Relaxed structures: Fd-3m Ge(110) on C2/c ZrMo2O8(001)

2 cells of Ge(110) on 1 of ZrMo2O8(001), with [1-12] along [1-10]; the film is strained by +1.4% and −1.9% in the plane and +0.0% along its normal. The learned potential PET-MAD placed the film on the substrate, for up to three pairs of terminations. DFT then relaxed up to 6 Å on each side of the interface, with the rest of the substrate held and the rest of the film rigid, and the same atoms of each slab alone.

The interface (Ge44H4Mo12O48Zr6), relaxed in r2SCAN+rVV10:
114
Lattice="6.9537 0 0 2.5202 6.481 0 0 0 56" pbc="T T F"
O 4.474 0.001 7.454
O 7.08 1.477 7.622
O 8.525 4.081 8.24
O 5.857 3.843 8.406
O 4.037 5.753 8.425
Mo 7.239 2.905 8.721
Zr 8.943 6.142 8.69
Mo 5.728 6.415 8.7
O 2.803 1.538 9.079
O 6.605 1.325 9.94
O 7.09 5.941 9.893
O 7.4 3.368 10.673
O 2.419 5.29 10.712
O 3.978 3.043 11.309
O 5.205 5.462 11.5
Mo 6.64 1.821 11.83
Mo 3.69 4.602 11.867
Zr 7.308 5.13 11.862
O 5.271 0.741 12.127
O 0.993 0.944 12.428
O 6.466 3.333 12.917
O 2.004 4.552 13.03
O 4.188 4.441 13.805
O 6.68 5.66 13.918
O 2.688 1.522 14.468
O 5.378 1.754 14.739
Mo 2.485 4.364 14.946
Mo 4.015 0.654 15.044
Zr 5.841 3.804 14.995
O 7.919 3.492 15.25
O 9.11 5.916 15.522
O 3.807 3.694 16.071
O 5.846 5.575 16.184
O 4.014 1.17 16.959
O 6.053 3.051 17.072
O 0.75 0.829 17.622
O 1.94 3.253 17.893
Zr 4.019 2.941 18.149
Mo 5.845 6.091 18.1
Mo 7.375 2.381 18.198
O 4.482 4.991 18.404
O 7.172 5.223 18.676
O 3.18 1.085 19.225
O 5.671 2.304 19.338
O 0.902 2.193 20.114
O 3.394 3.412 20.227
O 8.884 5.809 20.589
Mo 6.138 2.151 21.241
O 4.579 5.984 21.159
Zr 2.559 1.555 21.345
Mo 3.165 4.911 21.299
O 4.633 1.276 21.623
O 5.865 3.7 21.838
O 7.469 1.509 22.369
O 2.551 3.34 22.439
O 2.835 5.527 23.187
O 2.658 0.722 23.582
O 5.588 0.972 24.339
Mo 2.327 3.993 24.313
Zr 0.811 0.778 24.362
O 7.763 3.2 24.577
O 3.679 2.86 24.746
Mo 4.02 1.022 25.069
O 2.787 5.455 25.644
O 6.336 5.697 25.772
O 1.978 1.276 26.011
Ge 5.573 2.131 27.084
Ge 5.731 4.662 27.127
Ge 3.43 5.402 27.407
Ge 0.935 1.307 27.54
Ge 4.553 1.44 29.233
Ge 6.855 5.464 29.2
Ge 2.153 4.566 29.289
Ge 2.228 2.173 29.377
Ge 5.722 4.637 31.233
Ge 3.408 5.412 31.243
Ge 0.981 1.357 31.298
Ge 5.651 2.197 31.272
Ge 4.465 1.381 33.257
Ge 2.161 2.183 33.256
Ge 2.248 4.622 33.257
Ge 6.898 5.423 33.256
Ge 0.988 1.381 35.258
Ge 5.638 2.183 35.257
Ge 5.725 4.622 35.258
Ge 3.421 5.423 35.257
Ge 4.465 1.381 37.258
Ge 2.161 2.183 37.258
Ge 2.248 4.622 37.258
Ge 6.898 5.423 37.258
Ge 0.988 1.381 39.259
Ge 5.638 2.183 39.259
Ge 5.725 4.622 39.259
Ge 3.421 5.423 39.259
Ge 4.465 1.381 41.26
Ge 2.161 2.183 41.259
Ge 2.248 4.622 41.26
Ge 6.898 5.423 41.259
Ge 0.994 1.377 43.258
Ge 5.642 2.178 43.257
Ge 5.731 4.617 43.258
Ge 3.425 5.418 43.257
Ge 4.472 1.373 45.256
Ge 2.169 2.175 45.258
Ge 2.255 4.613 45.256
Ge 6.906 5.415 45.258
Ge 0.981 1.36 47.223
Ge 5.665 2.185 47.22
Ge 5.718 4.6 47.223
Ge 3.448 5.425 47.22
H 4.927 1.682 48.474
H 1.718 1.862 48.478
H 2.71 4.923 48.474
H 6.455 5.103 48.478

The strained slab of Fd-3m Ge(110) alone (Ge44H4), relaxed in r2SCAN+rVV10:
48
Lattice="6.9537 0 0 2.5202 6.481 0 0 0 35.84" pbc="T T F"
Ge 5.33 1.946 7.157
Ge 3.114 5.187 7.157
Ge 0.496 1.018 7.969
Ge 5.233 4.258 7.969
Ge 4.395 1.311 9.417
Ge 2.179 4.552 9.416
Ge 2.063 2.094 9.469
Ge 6.8 5.334 9.47
Ge 0.88 1.286 11.489
Ge 5.518 2.08 11.466
Ge 5.617 4.526 11.489
Ge 3.302 5.321 11.466
Ge 4.361 1.292 13.485
Ge 2.057 2.093 13.484
Ge 2.144 4.532 13.485
Ge 6.794 5.334 13.484
Ge 0.884 1.292 15.485
Ge 5.534 2.093 15.485
Ge 5.621 4.532 15.485
Ge 3.317 5.334 15.485
Ge 4.361 1.292 17.486
Ge 2.057 2.093 17.486
Ge 2.144 4.532 17.486
Ge 6.794 5.334 17.486
Ge 0.884 1.292 19.487
Ge 5.534 2.093 19.486
Ge 5.621 4.532 19.487
Ge 3.317 5.334 19.486
Ge 4.361 1.292 21.488
Ge 2.057 2.093 21.487
Ge 2.144 4.532 21.488
Ge 6.794 5.334 21.487
Ge 0.89 1.287 23.486
Ge 5.538 2.088 23.485
Ge 5.628 4.528 23.486
Ge 3.321 5.329 23.485
Ge 4.368 1.283 25.484
Ge 2.065 2.085 25.486
Ge 2.151 4.524 25.484
Ge 6.802 5.326 25.486
Ge 5.561 2.095 27.448
Ge 3.344 5.336 27.448
Ge 0.877 1.27 27.451
Ge 5.614 4.511 27.451
H 4.823 1.593 28.702
H 1.614 1.773 28.706
H 2.606 4.833 28.702
H 6.351 5.013 28.706
